Relaxed structures from a DFT study of the reaction H(g) + SiH2Cl* → SiH2* + HCl(g) (abstraction by a radical) at a surface C atom at a step's edge on otherwise H-covered 4H-SiC(0001) with bilayer steps

They can include metastable forms and reference structures, such as a clean host or a free molecule. Learned potentials proposed many of the starting structures, and made any amorphous part.

A slab (C80ClH65Si81), relaxed in r2SCAN+rVV10 with the first 96 atoms held:
227
Lattice="12.2996 0 0 0 21.3035 0 0 0 25" pbc="T T F"
H 0 1.775 6
H 3.075 1.775 6
H 6.15 1.775 6
H 9.225 1.775 6
H 1.537 4.438 6
H 4.612 4.438 6
H 7.687 4.438 6
H 10.762 4.438 6
H 0 7.101 6
H 3.075 7.101 6
H 6.15 7.101 6
H 9.225 7.101 6
H 1.537 9.764 6
H 4.612 9.764 6
H 7.687 9.764 6
H 10.762 9.764 6
H 0 12.427 6
H 3.075 12.427 6
H 6.15 12.427 6
H 9.225 12.427 6
H 1.537 15.09 6
H 4.612 15.09 6
H 7.687 15.09 6
H 10.762 15.09 6
H 0 17.753 6
H 3.075 17.753 6
H 6.15 17.753 6
H 9.225 17.753 6
H 1.537 20.416 6
H 4.612 20.416 6
H 7.687 20.416 6
H 10.762 20.416 6
C 0 1.775 7.08
C 3.075 1.775 7.08
C 6.15 1.775 7.08
C 9.225 1.775 7.08
C 1.537 4.438 7.08
C 4.612 4.438 7.08
C 7.687 4.438 7.08
C 10.762 4.438 7.08
C 0 7.101 7.08
C 3.075 7.101 7.08
C 6.15 7.101 7.08
C 9.225 7.101 7.08
C 1.537 9.764 7.08
C 4.612 9.764 7.08
C 7.687 9.764 7.08
C 10.762 9.764 7.08
C 0 12.427 7.08
C 3.075 12.427 7.08
C 6.15 12.427 7.08
C 9.225 12.427 7.08
C 1.537 15.09 7.08
C 4.612 15.09 7.08
C 7.687 15.09 7.08
C 10.762 15.09 7.08
C 0 17.753 7.08
C 3.075 17.753 7.08
C 6.15 17.753 7.08
C 9.225 17.753 7.08
C 1.537 20.416 7.08
C 4.612 20.416 7.08
C 7.687 20.416 7.08
C 10.762 20.416 7.08
Si 0 0 7.707
Si 3.075 0 7.707
Si 6.15 0 7.707
Si 9.225 0 7.707
Si 1.537 2.663 7.707
Si 4.612 2.663 7.707
Si 7.687 2.663 7.707
Si 10.762 2.663 7.707
Si 0 5.326 7.707
Si 3.075 5.326 7.707
Si 6.15 5.326 7.707
Si 9.225 5.326 7.707
Si 1.537 7.989 7.707
Si 4.612 7.989 7.707
Si 7.687 7.989 7.707
Si 10.762 7.989 7.707
Si 0 10.652 7.707
Si 3.075 10.652 7.707
Si 6.15 10.652 7.707
Si 9.225 10.652 7.707
Si 1.537 13.315 7.707
Si 4.612 13.315 7.707
Si 7.687 13.315 7.707
Si 10.762 13.315 7.707
Si 0 15.978 7.707
Si 3.075 15.978 7.707
Si 6.15 15.978 7.707
Si 9.225 15.978 7.707
Si 1.537 18.641 7.707
Si 4.612 18.641 7.707
Si 7.687 18.641 7.707
Si 10.762 18.641 7.707
C 0 0.005 9.546
C 3.075 0.004 9.546
C 6.15 0.004 9.546
C 9.225 0.005 9.546
C 1.538 2.647 9.577
C 4.612 2.646 9.578
C 7.687 2.647 9.577
C 10.762 2.648 9.578
C 0 5.295 9.6
C 3.077 5.295 9.596
C 6.148 5.295 9.597
C 9.225 5.295 9.6
C 1.538 7.967 9.601
C 4.613 7.992 9.631
C 7.687 7.967 9.6
C 10.762 7.967 9.602
C 0.001 10.644 9.608
C 3.078 10.648 9.624
C 6.147 10.648 9.625
C 9.224 10.643 9.608
C 1.53 13.326 9.585
C 4.612 13.325 9.584
C 7.693 13.326 9.586
C 10.762 13.32 9.596
C -0.001 15.995 9.6
C 3.074 15.995 9.6
C 6.15 15.995 9.6
C 9.226 15.995 9.6
C 1.537 18.676 9.649
C 4.612 18.675 9.649
C 7.687 18.676 9.649
C 10.762 18.676 9.649
Si 0 1.754 10.172
Si 3.075 1.753 10.172
Si 6.15 1.753 10.172
Si 9.225 1.754 10.172
Si 1.538 4.398 10.227
Si 4.612 4.396 10.227
Si 7.687 4.398 10.227
Si 10.762 4.398 10.23
Si 0 7.064 10.233
Si 3.076 7.064 10.229
Si 6.149 7.064 10.229
Si 9.225 7.064 10.233
Si 1.537 9.743 10.244
Si 7.688 9.742 10.244
Si 10.762 9.743 10.243
Si 0.001 12.428 10.205
Si 3.068 12.442 10.187
Si 6.155 12.442 10.188
Si 9.224 12.428 10.205
Si 1.536 15.102 10.212
Si 4.612 15.101 10.212
Si 7.689 15.102 10.212
Si 10.762 15.1 10.215
Si -0.001 17.772 10.245
Si 3.075 17.771 10.245
Si 6.15 17.772 10.245
Si 9.225 17.772 10.245
Si 4.613 9.779 10.321
Si 1.537 20.495 10.256
Si 4.612 20.494 10.257
Si 7.688 20.495 10.257
Si 10.762 20.495 10.256
H 0.009 12.463 11.697
H 3.05 12.516 11.665
H 6.168 12.514 11.666
H 9.216 12.462 11.697
H 1.536 15.086 11.702
H 4.612 15.084 11.703
H 7.688 15.086 11.702
H 10.762 15.093 11.705
H 0 17.736 11.736
H 3.075 17.736 11.736
H 6.15 17.736 11.736
H 9.225 17.736 11.736
C 0 1.582 12.047
C 3.075 1.581 12.047
C 6.15 1.581 12.047
C 9.225 1.582 12.047
C 1.537 4.284 12.113
C 4.613 4.282 12.114
C 7.689 4.284 12.114
C 10.763 4.288 12.116
C 0 6.986 12.121
C 3.074 6.966 12.104
C 6.151 6.965 12.105
C 9.225 6.985 12.12
C 1.54 9.621 12.114
C 7.686 9.62 12.113
C 10.763 9.632 12.117
Si 1.537 0.514 12.346
Si 4.612 0.514 12.346
Si 7.688 0.514 12.347
Si 10.762 0.514 12.346
C 4.614 9.676 12.28
H 1.553 10.631 12.548
H 7.675 10.63 12.547
H 10.762 10.644 12.545
Si -0.001 3.357 12.718
Si 3.074 3.355 12.718
Si 6.151 3.355 12.718
Si 9.226 3.357 12.718
Si 1.535 6.072 12.731
Si 4.613 6.07 12.727
Si 7.691 6.071 12.731
Si 10.763 6.079 12.734
Si 9.228 8.763 12.749
Si 12.298 8.764 12.75
Si 3.047 8.716 12.766
Si 6.18 8.715 12.765
Si 4.626 11.096 13.547
H 5.858 11.902 13.497
H 3.429 11.951 13.477
H 1.537 21.196 13.697
H 4.612 21.196 13.697
H 7.688 21.196 13.697
H 10.763 21.195 13.696
H 0.001 3.347 14.208
H 3.074 3.347 14.208
H 6.151 3.347 14.208
H 9.224 3.347 14.208
H 1.544 6.083 14.221
H 4.613 6.096 14.218
H 7.682 6.083 14.221
H 10.763 6.088 14.225
H 2.943 8.632 14.242
H 6.282 8.637 14.243
H 0 8.772 14.239
H 9.226 8.771 14.238
Cl 4.597 10.442 15.515

A slab (C80H65Si81, net moment 1 μB), relaxed in r2SCAN+rVV10 with the first 96 atoms held:
226
Lattice="12.2996 0 0 0 21.3035 0 0 0 25" pbc="T T F"
H 0 1.775 6
H 3.075 1.775 6
H 6.15 1.775 6
H 9.225 1.775 6
H 1.537 4.438 6
H 4.612 4.438 6
H 7.687 4.438 6
H 10.762 4.438 6
H 0 7.101 6
H 3.075 7.101 6
H 6.15 7.101 6
H 9.225 7.101 6
H 1.537 9.764 6
H 4.612 9.764 6
H 7.687 9.764 6
H 10.762 9.764 6
H 0 12.427 6
H 3.075 12.427 6
H 6.15 12.427 6
H 9.225 12.427 6
H 1.537 15.09 6
H 4.612 15.09 6
H 7.687 15.09 6
H 10.762 15.09 6
H 0 17.753 6
H 3.075 17.753 6
H 6.15 17.753 6
H 9.225 17.753 6
H 1.537 20.416 6
H 4.612 20.416 6
H 7.687 20.416 6
H 10.762 20.416 6
C 0 1.775 7.08
C 3.075 1.775 7.08
C 6.15 1.775 7.08
C 9.225 1.775 7.08
C 1.537 4.438 7.08
C 4.612 4.438 7.08
C 7.687 4.438 7.08
C 10.762 4.438 7.08
C 0 7.101 7.08
C 3.075 7.101 7.08
C 6.15 7.101 7.08
C 9.225 7.101 7.08
C 1.537 9.764 7.08
C 4.612 9.764 7.08
C 7.687 9.764 7.08
C 10.762 9.764 7.08
C 0 12.427 7.08
C 3.075 12.427 7.08
C 6.15 12.427 7.08
C 9.225 12.427 7.08
C 1.537 15.09 7.08
C 4.612 15.09 7.08
C 7.687 15.09 7.08
C 10.762 15.09 7.08
C 0 17.753 7.08
C 3.075 17.753 7.08
C 6.15 17.753 7.08
C 9.225 17.753 7.08
C 1.537 20.416 7.08
C 4.612 20.416 7.08
C 7.687 20.416 7.08
C 10.762 20.416 7.08
Si 0 0 7.707
Si 3.075 0 7.707
Si 6.15 0 7.707
Si 9.225 0 7.707
Si 1.537 2.663 7.707
Si 4.612 2.663 7.707
Si 7.687 2.663 7.707
Si 10.762 2.663 7.707
Si 0 5.326 7.707
Si 3.075 5.326 7.707
Si 6.15 5.326 7.707
Si 9.225 5.326 7.707
Si 1.537 7.989 7.707
Si 4.612 7.989 7.707
Si 7.687 7.989 7.707
Si 10.762 7.989 7.707
Si 0 10.652 7.707
Si 3.075 10.652 7.707
Si 6.15 10.652 7.707
Si 9.225 10.652 7.707
Si 1.537 13.315 7.707
Si 4.612 13.315 7.707
Si 7.687 13.315 7.707
Si 10.762 13.315 7.707
Si 0 15.978 7.707
Si 3.075 15.978 7.707
Si 6.15 15.978 7.707
Si 9.225 15.978 7.707
Si 1.537 18.641 7.707
Si 4.612 18.641 7.707
Si 7.687 18.641 7.707
Si 10.762 18.641 7.707
C 0 0.006 9.546
C 3.075 0.006 9.546
C 6.15 0.006 9.546
C 9.224 0.006 9.546
C 1.538 2.649 9.578
C 4.613 2.648 9.578
C 7.687 2.65 9.578
C 10.762 2.649 9.578
C 0 5.296 9.601
C 3.076 5.296 9.597
C 6.149 5.298 9.6
C 9.225 5.296 9.601
C 1.537 7.967 9.602
C 4.613 7.983 9.616
C 7.687 7.967 9.602
C 10.762 7.968 9.603
C 0.002 10.644 9.612
C 3.075 10.64 9.614
C 6.15 10.645 9.614
C 9.224 10.643 9.61
C 1.524 13.329 9.587
C 4.617 13.32 9.603
C 7.695 13.325 9.585
C 10.761 13.32 9.595
C -0.001 15.997 9.6
C 3.075 15.993 9.601
C 6.15 15.995 9.6
C 9.225 15.996 9.6
C 1.537 18.676 9.649
C 4.612 18.676 9.649
C 7.687 18.677 9.649
C 10.762 18.678 9.649
Si 0 1.756 10.172
Si 3.075 1.755 10.172
Si 6.15 1.755 10.172
Si 9.224 1.756 10.172
Si 1.538 4.4 10.228
Si 4.612 4.399 10.228
Si 7.687 4.401 10.229
Si 10.762 4.399 10.23
Si 0 7.065 10.233
Si 3.076 7.065 10.227
Si 6.148 7.068 10.233
Si 9.225 7.065 10.233
Si 1.538 9.741 10.248
Si 7.688 9.741 10.244
Si 10.763 9.744 10.245
Si 3.058 12.434 10.2
Si 6.165 12.432 10.195
Si 9.225 12.429 10.205
Si 12.298 12.429 10.208
Si 1.535 15.103 10.215
Si 4.613 15.101 10.219
Si 7.688 15.101 10.212
Si 10.762 15.101 10.214
Si -0.001 17.773 10.245
Si 3.075 17.771 10.245
Si 6.15 17.771 10.245
Si 9.225 17.772 10.245
Si 4.612 9.767 10.282
Si 1.537 20.496 10.257
Si 4.612 20.496 10.257
Si 7.687 20.496 10.257
Si 10.762 20.497 10.257
H 0.001 12.465 11.7
H 6.237 12.471 11.679
H 9.218 12.465 11.697
H 1.535 15.092 11.706
H 4.615 15.1 11.71
H 7.688 15.085 11.702
H 10.762 15.093 11.704
H -0.001 17.738 11.736
H 3.075 17.737 11.737
H 6.15 17.736 11.736
H 9.225 17.736 11.736
C 0 1.585 12.048
C 3.075 1.585 12.047
C 6.15 1.585 12.048
C 9.224 1.586 12.048
C 1.537 4.289 12.115
C 4.613 4.288 12.115
C 7.687 4.292 12.117
C 10.762 4.291 12.117
C 0 6.989 12.121
C 3.075 6.976 12.105
C 6.148 6.988 12.119
C 9.225 6.988 12.121
C 1.544 9.624 12.126
C 7.685 9.627 12.119
C 10.762 9.633 12.12
C 4.607 9.686 12.188
Si 1.537 0.517 12.347
Si 4.612 0.517 12.347
Si 7.687 0.518 12.347
Si 10.762 0.518 12.347
H 1.549 10.641 12.547
H 7.689 10.64 12.543
H 10.761 10.647 12.545
H 4.073 12.451 12.606
Si 0 3.361 12.718
Si 3.075 3.36 12.718
Si 6.15 3.36 12.718
Si 9.224 3.362 12.719
Si 1.537 6.08 12.73
Si 4.61 6.078 12.729
Si 7.687 6.083 12.734
Si 10.762 6.082 12.734
Si 3.073 8.735 12.753
Si -0.001 8.765 12.754
Si 6.15 8.758 12.757
Si 9.225 8.764 12.75
Si 4.567 11.229 13.289
H 1.537 21.2 13.698
H 4.612 21.2 13.698
H 7.688 21.2 13.698
H 10.762 21.201 13.698
H 5.904 11.497 13.879
H 0.001 3.35 14.209
H 3.075 3.35 14.208
H 6.149 3.35 14.209
H 9.224 3.35 14.209
H 1.546 6.092 14.221
H 4.604 6.093 14.22
H 7.686 6.092 14.225
H 10.762 6.09 14.226
H 3.061 8.661 14.239
H 6.16 8.741 14.248
H 9.223 8.768 14.24
H 12.295 8.767 14.244
H 3.629 10.969 14.413

A slab (C80ClH66Si81, net moment 1 μB), relaxed in r2SCAN+rVV10 with the first 96 atoms held:
228
Lattice="12.2996 0 0 0 21.3035 0 0 0 25" pbc="T T F"
H 0 1.775 6
H 3.075 1.775 6
H 6.15 1.775 6
H 9.225 1.775 6
H 1.537 4.438 6
H 4.612 4.438 6
H 7.687 4.438 6
H 10.762 4.438 6
H 0 7.101 6
H 3.075 7.101 6
H 6.15 7.101 6
H 9.225 7.101 6
H 1.537 9.764 6
H 4.612 9.764 6
H 7.687 9.764 6
H 10.762 9.764 6
H 0 12.427 6
H 3.075 12.427 6
H 6.15 12.427 6
H 9.225 12.427 6
H 1.537 15.09 6
H 4.612 15.09 6
H 7.687 15.09 6
H 10.762 15.09 6
H 0 17.753 6
H 3.075 17.753 6
H 6.15 17.753 6
H 9.225 17.753 6
H 1.537 20.416 6
H 4.612 20.416 6
H 7.687 20.416 6
H 10.762 20.416 6
C 0 1.775 7.08
C 3.075 1.775 7.08
C 6.15 1.775 7.08
C 9.225 1.775 7.08
C 1.537 4.438 7.08
C 4.612 4.438 7.08
C 7.687 4.438 7.08
C 10.762 4.438 7.08
C 0 7.101 7.08
C 3.075 7.101 7.08
C 6.15 7.101 7.08
C 9.225 7.101 7.08
C 1.537 9.764 7.08
C 4.612 9.764 7.08
C 7.687 9.764 7.08
C 10.762 9.764 7.08
C 0 12.427 7.08
C 3.075 12.427 7.08
C 6.15 12.427 7.08
C 9.225 12.427 7.08
C 1.537 15.09 7.08
C 4.612 15.09 7.08
C 7.687 15.09 7.08
C 10.762 15.09 7.08
C 0 17.753 7.08
C 3.075 17.753 7.08
C 6.15 17.753 7.08
C 9.225 17.753 7.08
C 1.537 20.416 7.08
C 4.612 20.416 7.08
C 7.687 20.416 7.08
C 10.762 20.416 7.08
Si 0 0 7.707
Si 3.075 0 7.707
Si 6.15 0 7.707
Si 9.225 0 7.707
Si 1.537 2.663 7.707
Si 4.612 2.663 7.707
Si 7.687 2.663 7.707
Si 10.762 2.663 7.707
Si 0 5.326 7.707
Si 3.075 5.326 7.707
Si 6.15 5.326 7.707
Si 9.225 5.326 7.707
Si 1.537 7.989 7.707
Si 4.612 7.989 7.707
Si 7.687 7.989 7.707
Si 10.762 7.989 7.707
Si 0 10.652 7.707
Si 3.075 10.652 7.707
Si 6.15 10.652 7.707
Si 9.225 10.652 7.707
Si 1.537 13.315 7.707
Si 4.612 13.315 7.707
Si 7.687 13.315 7.707
Si 10.762 13.315 7.707
Si 0 15.978 7.707
Si 3.075 15.978 7.707
Si 6.15 15.978 7.707
Si 9.225 15.978 7.707
Si 1.537 18.641 7.707
Si 4.612 18.641 7.707
Si 7.687 18.641 7.707
Si 10.762 18.641 7.707
C 0 0.006 9.546
C 3.075 0.005 9.546
C 6.15 0.005 9.546
C 9.224 0.006 9.546
C 1.538 2.65 9.578
C 4.612 2.648 9.578
C 7.687 2.649 9.578
C 10.762 2.648 9.578
C -0.001 5.296 9.6
C 3.076 5.299 9.599
C 6.148 5.297 9.596
C 9.224 5.296 9.6
C 1.536 7.965 9.601
C 4.612 7.991 9.622
C 7.687 7.967 9.6
C 10.762 7.968 9.603
C 0.001 10.643 9.61
C 3.074 10.643 9.614
C 6.152 10.645 9.615
C 9.224 10.643 9.611
C 1.527 13.327 9.578
C 4.613 13.313 9.616
C 7.7 13.328 9.576
C 10.763 13.32 9.595
C -0.001 15.996 9.6
C 3.076 15.993 9.6
C 6.15 15.993 9.6
C 9.226 15.997 9.6
C 1.538 18.676 9.649
C 4.612 18.675 9.65
C 7.687 18.676 9.649
C 10.762 18.678 9.649
Si 0 1.756 10.172
Si 3.075 1.755 10.172
Si 6.149 1.755 10.172
Si 9.224 1.756 10.172
Si 1.538 4.401 10.229
Si 4.612 4.399 10.227
Si 7.686 4.401 10.228
Si 10.761 4.399 10.23
Si 3.076 7.069 10.232
Si 6.147 7.066 10.226
Si 9.224 7.065 10.233
Si 12.298 7.064 10.233
Si 1.536 9.738 10.245
Si 7.688 9.739 10.249
Si 10.761 9.743 10.245
Si -0.001 12.429 10.203
Si 3.048 12.429 10.19
Si 6.181 12.432 10.195
Si 9.225 12.43 10.204
Si 1.536 15.1 10.21
Si 4.613 15.1 10.22
Si 7.69 15.101 10.21
Si 10.762 15.101 10.214
Si 0 17.773 10.245
Si 3.075 17.771 10.245
Si 6.15 17.771 10.245
Si 9.225 17.773 10.245
Si 4.615 9.778 10.294
Si 1.537 20.496 10.257
Si 4.612 20.496 10.257
Si 7.687 20.496 10.257
Si 10.762 20.497 10.257
H 2.914 12.449 11.668
H 0.011 12.468 11.695
H 6.32 12.47 11.668
H 9.213 12.468 11.695
H 1.538 15.079 11.7
H 4.613 15.104 11.71
H 7.688 15.08 11.7
H 10.763 15.093 11.705
H 0 17.736 11.737
H 3.074 17.734 11.737
H 6.15 17.734 11.736
H 9.225 17.737 11.736
C 0 1.587 12.048
C 3.074 1.585 12.048
C 6.149 1.586 12.047
C 9.224 1.587 12.048
C 1.537 4.292 12.116
C 4.611 4.289 12.114
C 7.685 4.292 12.114
C 10.761 4.29 12.116
C 3.076 6.986 12.114
C 6.143 6.983 12.099
C 9.223 6.988 12.12
C 12.297 6.986 12.12
C 1.537 9.619 12.119
C 7.683 9.622 12.124
C 10.761 9.632 12.12
C 4.614 9.717 12.225
Si 1.537 0.518 12.347
Si 4.612 0.518 12.347
Si 7.687 0.518 12.347
Si 10.762 0.519 12.347
H 1.526 10.633 12.542
H 10.761 10.645 12.547
H 7.678 10.633 12.554
Si -0.001 3.362 12.719
Si 3.074 3.361 12.718
Si 6.149 3.361 12.718
Si 9.223 3.362 12.718
Si 1.536 6.082 12.733
Si 4.614 6.079 12.726
Si 7.682 6.084 12.728
Si 10.759 6.081 12.734
Si 3.067 8.747 12.764
Si 6.158 8.741 12.766
Si 9.224 8.764 12.754
Si 12.295 8.761 12.751
H 4.643 12.569 12.762
Si 4.482 11.242 13.354
H 1.537 21.2 13.697
H 4.612 21.2 13.697
H 7.687 21.2 13.698
H 10.762 21.2 13.697
H 3.174 11.2 14.051
H 0 3.351 14.209
H 3.075 3.351 14.208
H 6.149 3.351 14.208
H 9.221 3.352 14.208
H 1.541 6.093 14.223
H 4.62 6.098 14.217
H 7.67 6.098 14.219
H 10.76 6.089 14.225
H 6.185 8.602 14.24
H 9.228 8.767 14.243
H 12.298 8.766 14.24
H 3.051 8.698 14.253
Cl 5.898 11.275 14.866
H 2.964 15.98 16.805

A slab (C80ClH66Si81, net moment 1 μB), relaxed in r2SCAN+rVV10 with the first 96 atoms held:
228
Lattice="12.2996 0 0 0 21.3035 0 0 0 25" pbc="T T F"
H 0 1.775 6
H 3.075 1.775 6
H 6.15 1.775 6
H 9.225 1.775 6
H 1.537 4.438 6
H 4.612 4.438 6
H 7.687 4.438 6
H 10.762 4.438 6
H 0 7.101 6
H 3.075 7.101 6
H 6.15 7.101 6
H 9.225 7.101 6
H 1.537 9.764 6
H 4.612 9.764 6
H 7.687 9.764 6
H 10.762 9.764 6
H 0 12.427 6
H 3.075 12.427 6
H 6.15 12.427 6
H 9.225 12.427 6
H 1.537 15.09 6
H 4.612 15.09 6
H 7.687 15.09 6
H 10.762 15.09 6
H 0 17.753 6
H 3.075 17.753 6
H 6.15 17.753 6
H 9.225 17.753 6
H 1.537 20.416 6
H 4.612 20.416 6
H 7.687 20.416 6
H 10.762 20.416 6
C 0 1.775 7.08
C 3.075 1.775 7.08
C 6.15 1.775 7.08
C 9.225 1.775 7.08
C 1.537 4.438 7.08
C 4.612 4.438 7.08
C 7.687 4.438 7.08
C 10.762 4.438 7.08
C 0 7.101 7.08
C 3.075 7.101 7.08
C 6.15 7.101 7.08
C 9.225 7.101 7.08
C 1.537 9.764 7.08
C 4.612 9.764 7.08
C 7.687 9.764 7.08
C 10.762 9.764 7.08
C 0 12.427 7.08
C 3.075 12.427 7.08
C 6.15 12.427 7.08
C 9.225 12.427 7.08
C 1.537 15.09 7.08
C 4.612 15.09 7.08
C 7.687 15.09 7.08
C 10.762 15.09 7.08
C 0 17.753 7.08
C 3.075 17.753 7.08
C 6.15 17.753 7.08
C 9.225 17.753 7.08
C 1.537 20.416 7.08
C 4.612 20.416 7.08
C 7.687 20.416 7.08
C 10.762 20.416 7.08
Si 0 0 7.707
Si 3.075 0 7.707
Si 6.15 0 7.707
Si 9.225 0 7.707
Si 1.537 2.663 7.707
Si 4.612 2.663 7.707
Si 7.687 2.663 7.707
Si 10.762 2.663 7.707
Si 0 5.326 7.707
Si 3.075 5.326 7.707
Si 6.15 5.326 7.707
Si 9.225 5.326 7.707
Si 1.537 7.989 7.707
Si 4.612 7.989 7.707
Si 7.687 7.989 7.707
Si 10.762 7.989 7.707
Si 0 10.652 7.707
Si 3.075 10.652 7.707
Si 6.15 10.652 7.707
Si 9.225 10.652 7.707
Si 1.537 13.315 7.707
Si 4.612 13.315 7.707
Si 7.687 13.315 7.707
Si 10.762 13.315 7.707
Si 0 15.978 7.707
Si 3.075 15.978 7.707
Si 6.15 15.978 7.707
Si 9.225 15.978 7.707
Si 1.537 18.641 7.707
Si 4.612 18.641 7.707
Si 7.687 18.641 7.707
Si 10.762 18.641 7.707
C 0 0.006 9.546
C 3.075 0.005 9.546
C 6.15 0.005 9.546
C 9.224 0.006 9.546
C 1.538 2.65 9.578
C 4.612 2.648 9.578
C 7.687 2.649 9.578
C 10.762 2.648 9.578
C 0 5.296 9.6
C 3.077 5.299 9.599
C 6.148 5.297 9.596
C 9.225 5.296 9.6
C 1.537 7.966 9.601
C 4.612 7.991 9.622
C 7.688 7.966 9.6
C 10.762 7.967 9.603
C 0.001 10.643 9.61
C 3.074 10.643 9.615
C 6.153 10.645 9.615
C 9.224 10.643 9.61
C 1.526 13.327 9.578
C 4.612 13.313 9.616
C 7.699 13.328 9.577
C 10.762 13.32 9.595
C -0.001 15.996 9.6
C 3.075 15.993 9.6
C 6.149 15.992 9.6
C 9.226 15.997 9.6
C 1.538 18.676 9.649
C 4.612 18.675 9.649
C 7.687 18.676 9.649
C 10.762 18.678 9.649
Si 0 1.756 10.172
Si 3.075 1.755 10.172
Si 6.15 1.755 10.172
Si 9.224 1.756 10.172
Si 1.538 4.401 10.229
Si 4.612 4.399 10.227
Si 7.686 4.4 10.227
Si 10.762 4.399 10.229
Si -0.001 7.064 10.233
Si 3.076 7.069 10.231
Si 6.148 7.066 10.226
Si 9.224 7.065 10.233
Si 1.536 9.738 10.246
Si 7.688 9.739 10.248
Si 10.762 9.743 10.245
Si -0.001 12.429 10.203
Si 3.046 12.429 10.189
Si 6.179 12.432 10.196
Si 9.225 12.43 10.204
Si 1.535 15.101 10.21
Si 4.612 15.1 10.22
Si 7.69 15.101 10.21
Si 10.762 15.101 10.214
Si 0 17.773 10.245
Si 3.075 17.771 10.245
Si 6.15 17.77 10.245
Si 9.225 17.773 10.245
Si 4.616 9.779 10.294
Si 1.537 20.496 10.257
Si 4.612 20.496 10.257
Si 7.687 20.496 10.257
Si 10.762 20.497 10.257
H 0.011 12.468 11.695
H 2.908 12.454 11.665
H 6.312 12.47 11.67
H 9.213 12.468 11.695
H 1.538 15.079 11.7
H 4.612 15.104 11.711
H 7.688 15.08 11.7
H 10.762 15.093 11.705
H 0 17.736 11.736
H 3.074 17.734 11.736
H 6.15 17.734 11.736
H 9.225 17.737 11.736
C 0 1.586 12.048
C 3.075 1.585 12.047
C 6.15 1.585 12.047
C 9.224 1.586 12.048
C 1.538 4.292 12.115
C 4.612 4.289 12.114
C 7.686 4.292 12.114
C 10.761 4.29 12.116
C 3.077 6.986 12.113
C 6.144 6.982 12.098
C 9.224 6.988 12.12
C 12.298 6.986 12.121
C 1.54 9.62 12.121
C 7.684 9.62 12.122
C 10.762 9.632 12.12
C 4.617 9.717 12.225
Si 1.537 0.517 12.347
Si 4.612 0.517 12.347
Si 7.687 0.517 12.347
Si 10.762 0.519 12.347
H 1.529 10.634 12.543
H 10.762 10.645 12.547
H 7.68 10.631 12.552
Si 0 3.362 12.718
Si 3.075 3.361 12.718
Si 6.149 3.361 12.718
Si 9.223 3.362 12.718
Si 1.537 6.082 12.732
Si 4.614 6.079 12.726
Si 7.683 6.084 12.728
Si 10.76 6.08 12.734
Si 3.069 8.747 12.765
Si 6.16 8.739 12.765
Si 9.225 8.763 12.753
Si 12.297 8.761 12.751
H 4.61 12.569 12.765
Si 4.502 11.238 13.359
H 1.537 21.2 13.698
H 4.612 21.2 13.698
H 7.687 21.2 13.698
H 10.762 21.201 13.698
H 3.224 11.168 14.108
H 0.001 3.351 14.208
H 3.075 3.351 14.208
H 6.149 3.351 14.208
H 9.222 3.352 14.208
H 1.543 6.094 14.223
H 4.62 6.098 14.216
H 7.671 6.097 14.218
H 10.761 6.089 14.225
H 6.185 8.602 14.24
H -0.001 8.766 14.241
H 9.227 8.767 14.243
H 3.053 8.692 14.253
Cl 5.978 11.302 14.816
H 4.769 12.316 18.342
